Relaxed structures: Y2Sc2Si3

Films of Y2Sc2Si3 with (11-20) faces were cut to different thicknesses. Each has the bulk's composition, and bare surfaces. Indices refer to the conventional cell of the ordered crystal (P-6m2). The in-plane lattice was held at the bulk's, and all atoms relaxed.

The (11-20) surface of Y2Sc2Si3 (P-6m2), 4.7 Å film, relaxed in PBEsol:
14
Lattice="8.9405 0 0 0 8.1648 0 0 0 15.3566" pbc="T T F"
Si 4.47 6.73 6.098
Sc 1.823 6.981 6.206
Sc 7.118 6.981 6.206
Y 0 3.903 6.304
Y 4.47 1.24 6.899
Si 1.274 1.37 6.954
Si 7.666 1.37 6.954
Si 1.274 5.452 8.403
Si 7.666 5.452 8.403
Y 4.47 5.323 8.457
Y 0 7.986 9.052
Sc 1.823 2.899 9.15
Sc 7.118 2.899 9.15
Si 4.47 2.648 9.259

The (11-20) surface of Y2Sc2Si3 (P-6m2), 7.1 Å film, relaxed in PBEsol:
21
Lattice="8.9405 0 0 0 8.1648 0 0 0 17.7132" pbc="T T F"
Si 4.47 6.624 6.204
Sc 1.887 6.901 6.479
Sc 7.054 6.901 6.479
Y 4.47 1.18 6.607
Si 1.241 1.379 6.554
Si 7.7 1.379 6.554
Y 0 4.011 6.612
Sc 1.921 2.741 8.857
Sc 7.019 2.741 8.857
Si 4.47 2.81 8.857
Si 1.263 5.482 8.857
Si 7.678 5.482 8.857
Y 4.47 5.657 8.857
Y 0 8.149 8.857
Y 4.47 1.18 11.106
Y 0 4.011 11.101
Si 1.241 1.379 11.159
Si 7.7 1.379 11.159
Sc 1.887 6.901 11.234
Sc 7.054 6.901 11.234
Si 4.47 6.624 11.509

The (11-20) surface of Y2Sc2Si3 (P-6m2), 9.4 Å film, relaxed in PBEsol:
28
Lattice="8.9405 0 0 0 8.1648 0 0 0 20.0699" pbc="T T F"
Si 4.47 6.666 6.098
Sc 1.876 6.915 6.445
Sc 7.065 6.915 6.445
Y 4.47 1.22 6.568
Y 0 3.956 6.597
Si 1.25 1.369 6.655
Si 7.69 1.369 6.655
Y 4.47 5.542 8.663
Si 1.254 5.462 8.762
Si 7.687 5.462 8.762
Si 4.47 2.724 8.87
Y 0 0.017 8.96
Sc 1.932 2.726 8.962
Sc 7.009 2.726 8.962
Y 0 4.1 11.11
Sc 1.932 6.809 11.108
Sc 7.009 6.809 11.108
Si 4.47 6.806 11.199
Si 1.254 1.38 11.308
Si 7.687 1.38 11.308
Y 4.47 1.46 11.407
Si 1.25 5.452 13.415
Si 7.69 5.452 13.415
Y 4.47 5.303 13.502
Y 0 8.038 13.473
Sc 1.876 2.832 13.624
Sc 7.065 2.832 13.624
Si 4.47 2.584 13.972

The (11-20) surface of Y2Sc2Si3 (P-6m2), 11.8 Å film, relaxed in PBEsol:
35
Lattice="8.9405 0 0 0 8.1648 0 0 0 22.4265" pbc="T T F"
Si 4.47 6.662 6.076
Y 4.47 1.214 6.533
Sc 1.872 6.911 6.459
Sc 7.068 6.911 6.459
Si 1.247 1.371 6.649
Si 7.693 1.371 6.649
Y 0 3.975 6.612
Y 4.47 5.581 8.65
Si 4.47 2.768 8.795
Si 1.251 5.462 8.822
Si 7.689 5.462 8.822
Sc 1.927 2.752 8.943
Sc 7.013 2.752 8.943
Y 0 8.142 8.949
Si 1.248 1.35 11.213
Y 4.47 1.329 11.213
Si 7.692 1.35 11.213
Y 0 4.13 11.213
Si 4.47 6.704 11.213
Sc 1.935 6.759 11.213
Sc 7.006 6.759 11.213
Sc 1.927 2.752 13.484
Sc 7.013 2.752 13.484
Y 0 8.142 13.478
Si 4.47 2.768 13.631
Si 1.251 5.462 13.604
Si 7.689 5.462 13.604
Y 4.47 5.581 13.777
Si 1.247 1.371 15.778
Si 7.693 1.371 15.778
Y 0 3.975 15.814
Y 4.47 1.214 15.894
Sc 1.872 6.911 15.968
Sc 7.068 6.911 15.968
Si 4.47 6.662 16.35
